Relaxed structures: amorphous N55Si45 at 3.016 g/cm³

A learned potential made each cell by melting and quenching, and DFT then relaxed it at 0 K.

A cell of the glass, at a fixed density (N54Si44), relaxed in r2SCAN+rVV10:
98
Lattice="10.3128 0 0 0 10.3128 0 0 0 10.3128" pbc="T T T"
N 3.074 5.277 0.049
Si 4.468 6.37 0.142
N 6.056 5.652 0.335
Si 3.79 10.249 0.255
N 8.772 5.853 0.487
Si 8.044 9.373 0.818
N 0.408 4.396 0.904
Si 8.375 1.938 1.045
Si 6.256 4.1 1.07
N 7.263 0.591 1.316
Si 2.038 4.78 1.378
N 1.169 8.552 1.413
N 1.704 1.675 1.51
N 7.86 3.512 1.534
N 4.33 0.998 1.691
Si 9.118 4.685 1.68
N 4.274 7.231 1.657
Si 2.939 8.481 1.823
N 8.575 8.69 2.319
Si 5.882 0.735 2.404
Si 0.206 1.701 2.356
N 1.754 6.038 2.512
Si 3.071 2.003 2.555
N 2.862 3.773 2.625
N 5.453 4.548 2.586
Si 10.259 8.769 2.683
Si 5.173 6.285 2.874
N 0.278 0.099 3.284
N 9.189 5.328 3.257
N 6.702 6.899 3.526
Si 0.42 6.04 3.577
Si 7.408 8.546 3.645
N 2.811 8.901 3.629
N 6.253 9.799 3.61
N 5.859 1.901 3.695
Si 2.671 5.131 3.737
N 0.16 2.453 4.003
Si 5.58 3.546 4.028
N 0.057 7.644 4.012
N 3.945 6.258 4.141
N 2.844 1.45 4.208
Si 7.763 5.656 4.239
Si 1.931 10.309 4.319
Si 9.858 0.952 4.733
N 7.047 4.157 4.664
Si 6.551 0.742 4.818
N 1.255 5.074 4.761
Si 3.53 7.814 4.757
N 8.204 1.447 4.999
N 8.296 8.977 5.198
Si 0.535 3.604 5.283
N 4.491 3.525 5.432
Si 9.438 7.685 5.472
N 0.814 0.09 5.69
Si 7.921 3.05 5.663
N 8.258 6.406 5.737
Si 3.195 2.235 5.849
N 9.342 3.808 6.134
N 3.753 8.212 6.296
N 1.629 2.958 6.447
N 6.315 0.393 6.47
N 5.491 5.975 6.742
N 0.208 7.862 6.738
Si 7.669 9.66 6.764
N 3.716 1.124 6.919
Si 5.295 4.26 6.856
Si 7.036 6.725 7.017
Si 0.42 9.556 7.147
N 7.064 3.47 7.271
Si 4.126 6.965 7.37
N 6.82 8.359 7.535
Si 8.627 4.55 7.593
N 9.171 10.288 7.557
N 2.573 6.225 7.717
Si 5.08 0.885 7.854
Si 1.28 7.344 7.995
Si 1.104 3.237 8.142
N 4.24 4.018 8.189
N 7.83 5.949 8.329
N 10.048 4.367 8.513
N 1.363 9.058 8.564
Si 2.78 4.77 8.687
Si 6.818 2.181 8.884
N 0.816 1.683 9.002
N 4.692 7.308 9.012
Si 5.89 8.565 9.035
Si 9.566 0.79 9.063
N 5.004 10 9.248
Si 4.329 2.618 9.271
N 0.515 6.935 9.486
N 8.424 1.94 9.596
Si 10.16 5.426 9.889
Si 7.434 6.45 9.987
Si 2.209 1.574 10.094
Si 0.554 8.606 10.08
N 5.832 2.93 10.186
N 7.098 8.192 10.242
N 9.532 9.77 10.255

A cell of the glass, at a fixed density (N56Si46), relaxed in r2SCAN+rVV10:
102
Lattice="10.4561 0 0 0 10.4561 0 0 0 10.4561" pbc="T T T"
N 0.423 2.45 0.183
Si 6.478 3.318 0.232
Si 8.777 10.106 0.233
N 1.204 7.302 0.389
N 7.928 4.322 0.48
Si 0.658 4.31 0.587
Si 2.568 6.316 0.646
Si 1.993 1.608 0.743
Si 3.399 9.665 0.735
N 9.911 8.948 0.763
N 5.662 7.475 0.889
N 2.27 4.653 0.984
Si 3.925 3.889 1.122
Si 6.246 9.086 1.131
N 3.496 2.243 1.197
N 4.916 10.227 1.227
N 8.643 0.881 1.366
Si 0.802 8.484 1.601
Si 9.999 1.808 1.798
N 5.932 2.851 1.834
N 10.161 5.11 1.865
N 3.281 7.086 2.039
Si 4.978 1.334 2.068
Si 8.545 4.406 2.092
N 4.733 4.989 2.217
Si 4.949 6.657 2.243
N 2.231 9.45 2.205
N 1.141 1.355 2.294
N 7.189 9.335 2.526
Si 7.359 0.645 2.726
N 9.184 2.964 2.79
N 0.822 7.55 3.134
Si 5.826 4.072 3.177
N 7.367 4.928 3.217
Si 2.592 8.053 3.226
Si 2.271 0.628 3.4
Si 0.174 5.828 3.354
N 3.934 1.018 3.468
N 5.568 7.333 3.677
Si 6.229 8.975 3.919
N 8.5 0.854 4.133
N 9.272 6.446 4.243
Si 9.047 2.491 4.44
N 1.197 5.101 4.531
Si 10.138 7.948 4.548
Si 5.269 0.607 4.652
N 5.303 3.79 4.709
N 3.314 8.468 4.683
Si 7.944 5.417 4.79
N 1.74 0.184 5.001
Si 8.861 9.859 4.963
N 0.169 2.315 5.116
N 7.476 8.904 5.135
Si 4.649 7.399 5.164
N 3.62 6.024 5.402
N 8.408 3.815 5.454
Si 1.05 3.727 5.556
Si 1.932 6.229 5.729
N 0.88 7.66 5.736
Si 4.209 4.389 5.772
Si 2.964 9.711 5.824
N 4.338 0.192 6.11
Si 0.601 0.952 6.072
N 2.682 3.438 6.055
N 7.062 6.241 6.068
Si 6.842 7.986 6.382
N 9.734 10.333 6.408
N 0.154 4.247 6.985
Si 8.941 3.852 7.113
N 4.93 4.734 7.428
Si 1.248 7.915 7.398
N 2.413 9.184 7.385
N 1.802 6.281 7.523
Si 4.533 1.011 7.625
Si 2.677 2.537 7.577
Si 6.438 5.581 7.561
N 1.132 1.57 7.667
N 7.875 8.598 7.695
N 6.124 1.435 7.889
Si 9.32 9.536 7.859
N 8.875 2.47 8.153
N 7.9 4.834 8.152
Si 1.119 4.888 8.232
N 0.013 8.352 8.445
N 2.478 3.861 8.693
N 6.101 6.953 8.693
Si 10.251 1.702 8.845
Si 7.263 2.078 8.809
Si 3.176 9.962 8.761
Si 4.027 4.646 8.914
N 9.411 0.227 9.187
Si 7.461 7.914 9.212
N 0.006 4.959 9.581
Si 8.696 5.219 9.648
N 3.653 6.125 9.781
Si 4.818 7.332 9.81
N 3.821 8.73 9.794
N 8.68 6.899 9.896
Si 10.21 7.688 10.001
N 4.967 3.909 10.119
N 2.34 0.212 10.228
N 7.309 9.292 10.256

A cell of the glass, at a fixed density (N54Si44), relaxed in r2SCAN+rVV10:
98
Lattice="10.3128 0 0 0 10.3128 0 0 0 10.3128" pbc="T T T"
N 9.208 7.055 0.032
Si 6.705 0.145 0.171
Si 7.607 7.592 0.377
Si 9.716 1.051 0.622
N 7.608 3.274 0.632
N 0.72 0.034 0.774
Si 2.231 0.972 0.849
N 4.943 2.618 0.86
N 10.258 4.547 0.859
N 8.149 0.596 1.027
Si 3.643 3.802 1.25
Si 2.509 6.467 1.32
N 2.139 2.601 1.423
Si 10.03 6.271 1.352
N 5.712 0.232 1.619
N 0.952 7.456 1.702
Si 3.753 8.448 1.713
Si 7.933 2.145 1.907
Si 0.69 3.415 1.949
Si 0.92 9.135 2.031
N 7.406 7.95 2.064
N 9.751 2.062 2.199
N 2.623 9.902 2.278
Si 5.187 2.014 2.528
Si 6.347 9.291 2.623
N 9.16 5.958 2.837
N 4.392 3.725 2.904
N 4.891 8.427 3.018
N 6.825 2.19 3.228
Si 7.723 6.761 3.31
N 0.842 4.109 3.521
N 10.297 9.54 3.473
Si 10.138 1.032 3.8
N 6.215 6.041 3.806
Si 2.775 0.404 4.017
N 4.268 1.31 4.014
Si 4.941 4.837 4.051
N 7.119 9.847 4.056
N 1.406 1.545 4.205
Si 10.168 5.393 4.172
Si 5.012 7.268 4.26
N 3.755 6.121 4.426
Si 7.221 1.165 4.585
Si 1.868 3.272 4.655
N 0.813 6.791 4.728
Si 10.125 8.23 4.722
N 8.907 1.68 4.863
N 8.338 7.488 4.855
Si 3.942 2.618 5.282
N 8.991 4.862 5.4
N 5.146 3.828 5.486
Si 2.371 6.168 5.481
Si 6.98 9.071 5.616
N 2.875 9.861 5.557
N 5.527 8.062 5.737
Si 8.898 3.164 5.942
N 1.737 4.579 5.883
N 6.257 0.47 6.177
Si 8.187 6.258 6.203
N 0.05 9.114 6.178
Si 4.379 0.212 6.416
N 7.403 2.741 6.714
N 3.872 1.801 6.877
Si 6.165 3.953 6.88
N 3.058 6.921 6.904
Si 1.542 9.674 6.863
N 6.808 5.566 6.995
Si 8.832 9.095 7.044
N 10.135 3.073 7.101
Si 4.589 7.783 7.205
Si 1.08 4.267 7.45
N 8.719 7.352 7.547
N 1.291 0.924 7.57
Si 7.177 1.215 7.591
N 8.764 0.431 7.73
N 4.341 9.476 7.741
Si 10.097 1.597 8.033
N 0.679 5.9 8.051
Si 2.639 1.888 8.177
Si 2.038 6.983 8.37
N 1.863 8.734 8.385
N 2.175 3.492 8.533
N 6.001 3.876 8.648
Si 9.486 6.357 8.743
Si 6.905 5.325 8.765
N 8.585 4.893 8.944
Si 3.287 9.525 9.114
N 6.452 1.278 9.171
Si 3.426 4.807 9.332
Si 5.491 7.84 9.388
N 3.015 0.851 9.622
N 9.841 2.2 9.658
N 6.872 8.893 9.816
N 2.536 6.287 9.864
N 6.446 6.473 9.948
Si 6.144 2.806 9.969
Si 9.084 3.764 10.12
N 4.185 8.653 10.306

A cell of the glass, at a fixed density (N56Si46), relaxed in r2SCAN+rVV10:
102
Lattice="10.4561 0 0 0 10.4561 0 0 0 10.4561" pbc="T T T"
N 1.076 1.35 0.003
N 8.476 1.907 0.035
N 7.534 4.645 0.143
N 7.103 7.419 0.107
N 4.368 8.269 0.124
Si 10.18 2.392 0.179
Si 3.174 9.519 0.271
N 6.443 10.326 0.271
N 10.12 6.881 0.407
Si 5.214 1.048 0.539
Si 4.543 3.901 0.469
Si 1.339 7.453 0.496
N 8.996 9.506 0.703
Si 10.023 5.263 1.042
Si 1.458 0.712 1.648
N 1.16 4.801 1.691
N 2.64 9.93 1.833
N 10.039 2.651 1.857
Si 7.499 4.379 1.924
Si 8.373 2.123 2.139
N 2.019 7.374 2.1
N 4.979 1.097 2.219
N 2.267 2.141 2.232
N 8.946 5.205 2.351
Si 9.12 10.252 2.453
Si 1.02 3.247 2.598
N 0.332 0.206 2.846
Si 4.657 4.185 2.827
Si 1.847 5.887 2.92
Si 2.597 8.682 3.048
N 6.238 4.956 3.053
Si 3.568 1.646 3.16
N 3.212 4.899 3.419
Si 5.888 1.656 3.608
N 7.506 2.156 3.681
N 4.221 8.554 3.663
N 4.637 2.829 3.91
N 8.447 9.542 3.92
Si 9.441 5.444 4.023
N 0.556 6.096 4.078
Si 1.275 0.089 4.443
N 3.047 0.526 4.352
N 8.125 6.501 4.546
N 1.482 8.838 4.467
N 5.85 0.372 4.728
Si 6.676 5.56 4.672
Si 0.621 3.051 4.827
N 9.503 3.815 4.821
Si 4.382 9.935 4.777
Si 8.062 2.909 5.107
N 2.801 6.656 5.098
Si 4.234 7.539 5.055
Si 8.547 8.151 5.055
Si 7.493 0.013 5.158
Si 3.074 4.952 5.18
Si 1.09 7.3 5.341
N 0.684 1.394 5.448
N 5.443 6.387 5.535
N 1.836 3.861 5.695
N 7.07 4.198 5.741
N 8.137 1.433 6.025
N 9.917 7.74 5.98
N 4.338 8.898 6.125
N 7.548 9.061 6.157
N 3.969 4.524 6.688
Si 0.973 1.258 7.194
Si 2.565 3.696 7.239
Si 5.025 5.801 7.173
Si 7.573 4.527 7.369
Si 9.697 6.965 7.54
N 9.152 5.213 7.612
Si 1.427 6.724 7.65
N 1.013 10.15 7.625
Si 8.505 1.651 7.675
Si 4.322 8.69 7.807
Si 7.569 9.12 7.842
N 2.369 2.125 7.91
N 10.129 2.371 7.853
N 6.463 5.568 8.123
N 4.135 6.931 8.122
N 7.572 3.024 8.232
Si 10.286 4.097 8.227
N 1.507 4.763 8.209
Si 1.912 8.956 8.303
N 8.16 0.188 8.511
N 5.959 8.919 8.464
N 8.721 7.99 8.569
Si 2.585 1.818 9.612
Si 3.908 6.727 9.834
Si 7.25 3.065 9.9
Si 6.584 5.886 9.867
Si 1.795 4.627 10.044
N 10.429 4.088 10.064
N 1.737 8.862 10.075
Si 8.072 0.217 10.239
N 3.731 0.629 10.153
N 3.029 3.442 10.175
N 2.311 6.237 10.19
Si 5.981 8.732 10.188
Si 8.808 7.93 10.334
N 5.674 2.631 10.415
N 4.968 5.501 10.36

A cell of the glass, at a fixed density (N54Si44), relaxed in r2SCAN+rVV10:
98
Lattice="10.3128 0 0 0 10.3128 0 0 0 10.3128" pbc="T T T"
N 8.301 6.815 0.09
Si 7.36 5.375 0.326
N 3.288 6.881 0.386
N 0.876 2.861 0.587
N 5.698 5.581 0.711
N 6.558 2.933 0.83
Si 8.181 8.472 0.764
Si 5.168 3.964 1.073
N 3.193 1.418 1.32
N 8.996 1.906 1.381
N 4.631 9.554 1.426
N 9.584 9.264 1.552
N 8.26 4.798 1.683
Si 0.41 8.007 1.729
Si 1.725 2.264 1.873
Si 7.939 3.114 1.902
Si 3.048 6.844 2.106
N 7.122 8.276 2.141
Si 9.499 0.576 2.293
Si 4.19 0.61 2.424
Si 5.416 8.431 2.398
N 1.95 8.203 2.536
N 4.439 3.934 2.633
N 10.043 6.881 2.819
N 0.759 1.17 2.898
N 2.182 5.573 2.93
N 4.538 7.077 2.94
Si 2.733 3.958 3.021
Si 8.828 5.726 3.015
N 8.103 0.329 3.281
N 5.36 1.537 3.442
N 7.749 3.036 3.625
Si 7.385 9.164 3.64
N 3.14 0.147 3.832
Si 7.065 1.511 3.944
Si 0.789 5.926 3.89
N 5.633 9.294 3.935
N 9.953 4.639 3.959
Si 4.734 3.042 4.098
Si 2.192 8.907 4.095
Si 1.546 0.921 4.398
N 7.816 5.817 4.501
N 3.04 3.269 4.61
Si 4.911 7.117 4.666
Si 8.495 4.181 4.76
N 0.996 9.68 5.031
Si 4.401 9.981 5.059
N 3.51 8.329 5.189
N 7.92 8.621 5.163
N 5.694 3.534 5.431
N 1.295 6.649 5.42
Si 7.142 7.087 5.533
N 7.249 1.215 5.602
N 4.133 5.986 5.74
N 1.328 1.688 5.912
Si 2.192 3.211 6.174
Si 2.853 7.036 6.181
Si 7.817 10.025 6.258
N 4.35 0.575 6.4
Si 6.877 2.682 6.433
N 8.366 3.658 6.4
Si 4.829 4.582 6.519
Si 0.687 0.127 6.63
N 0.877 4.295 6.626
Si 0.896 5.973 6.988
N 9.304 10.21 7.105
N 3.467 3.826 7.242
N 7.043 6.997 7.311
N 6.583 9.769 7.431
Si 9.666 4.063 7.491
Si 5.373 0.723 7.713
N 2.136 6.958 7.797
N 6.113 2.318 7.907
N 9.808 5.88 7.982
Si 6.328 5.538 8.078
Si 6.713 8.388 8.415
Si 8.868 0.138 8.808
Si 1.591 0.206 8.821
N 10.156 3.173 8.793
N 2.365 1.745 8.945
Si 3.365 4.475 8.903
N 7.403 4.48 9.098
N 8.214 1.627 9.277
N 4.803 0.578 9.365
Si 6.98 2.751 9.371
Si 1.469 3.245 9.356
N 5.28 8.074 9.372
Si 9.666 6.653 9.46
Si 2.195 7.568 9.518
N 7.977 9.094 9.483
N 2.632 9.23 9.478
N 0.066 0.435 9.591
Si 4.802 6.341 9.703
Si 3.714 1.775 9.988
Si 4.316 9.382 10.01
Si 9.764 2.041 10.113
N 4.214 3.411 10.056
N 0.633 7.361 10.292

A cell of the glass, at a fixed density (N56Si46), relaxed in r2SCAN+rVV10:
102
Lattice="10.4561 0 0 0 10.4561 0 0 0 10.4561" pbc="T T T"
N 9.286 5.377 0.21
Si 6.046 5.486 0.235
N 5.8 7.236 0.236
Si 9.964 6.932 0.359
Si 2.557 7.145 0.381
Si 8.561 9.608 0.369
N 3.975 3.097 0.472
N 3.029 5.468 0.471
Si 10.133 3.97 0.616
N 9.05 2.626 0.701
N 10.188 10.296 0.706
Si 4.803 1.681 1.067
Si 3.8 4.406 1.579
Si 6.309 7.998 1.698
N 5.427 4.967 1.785
N 7.517 9.296 1.774
N 6.352 1.974 1.889
N 2.493 7.813 1.973
Si 8.02 2.369 2.089
N 0.348 4.277 2.13
N 10.101 7.458 2.058
Si 0.068 0.596 2.24
N 7.303 6.789 2.456
Si 3.867 8.779 2.543
N 4.153 1.106 2.599
N 1.451 1.619 2.569
N 8.942 1.007 2.843
N 8.03 3.917 2.935
Si 6.702 5.206 2.935
Si 1.027 8.077 2.897
Si 1.424 3.28 3.07
N 3.063 3.93 3.094
Si 2.681 0.393 3.178
Si 8.761 7.314 3.204
N 0.883 9.809 3.181
Si 7.905 10.135 3.297
Si 9.62 4.447 3.44
Si 5.564 1.644 3.469
N 6.693 0.514 4.2
N 9.209 5.971 4.208
N 8.576 8.75 4.238
Si 4.323 3.532 4.312
N 0.266 3.479 4.391
N 1.099 7.916 4.667
Si 1.112 9.689 4.943
N 2.609 0.1 4.984
Si 5.631 5.345 4.955
N 4.085 5.962 5.686
Si 8.567 5.86 5.827
N 3.514 3.353 5.872
Si 9.115 8.756 5.921
Si 6.755 0.677 5.969
Si 0.238 3.875 6.037
N 6.862 6.043 5.996
N 4.861 8.879 6.028
N 10.239 10.139 6.02
N 5.069 1.192 6.053
Si 1.064 6.951 6.138
N 1.313 5.251 6.204
Si 3.893 10.347 6.172
N 9.042 4.325 6.393
N 8.188 1.661 6.518
Si 2.962 4.836 6.563
N 9.756 7.185 6.624
Si 4.104 7.42 6.569
Si 4.776 2.658 6.847
Si 9.826 1.162 6.923
N 6.167 3.75 6.87
N 0.583 2.484 7.004
N 2.404 7.694 7.001
Si 7.826 3.271 7.128
Si 6.327 9.227 7.054
N 7.935 8.64 7.16
Si 6.187 5.589 7.693
N 3.268 10.224 7.783
N 5.098 6.943 7.885
N 4.072 2.4 8.35
N 2.874 4.725 8.338
Si 8.563 7.531 8.311
Si 2.349 8.807 8.344
N 7.746 6.027 8.444
Si 0.898 2.385 8.736
N 5.923 9.215 8.726
N 9.949 1.216 8.771
N 0.804 9.144 8.764
N 8.112 3.318 8.854
Si 3.486 0.947 9.027
Si 6.182 0.408 9.162
N 5.485 4.784 9.219
Si 4.123 3.799 9.308
Si 5.026 7.91 9.312
N 1.868 1.222 9.579
Si 1.824 5.134 9.64
Si 0.58 0.025 9.651
Si 8.571 1.879 9.677
N 0.774 3.773 9.744
Si 7.957 4.878 9.734
N 3.347 8.151 9.679
N 7.718 0.436 10.019
N 8.904 8.072 9.953
N 1.053 6.645 10.11
N 4.728 0.561 10.234
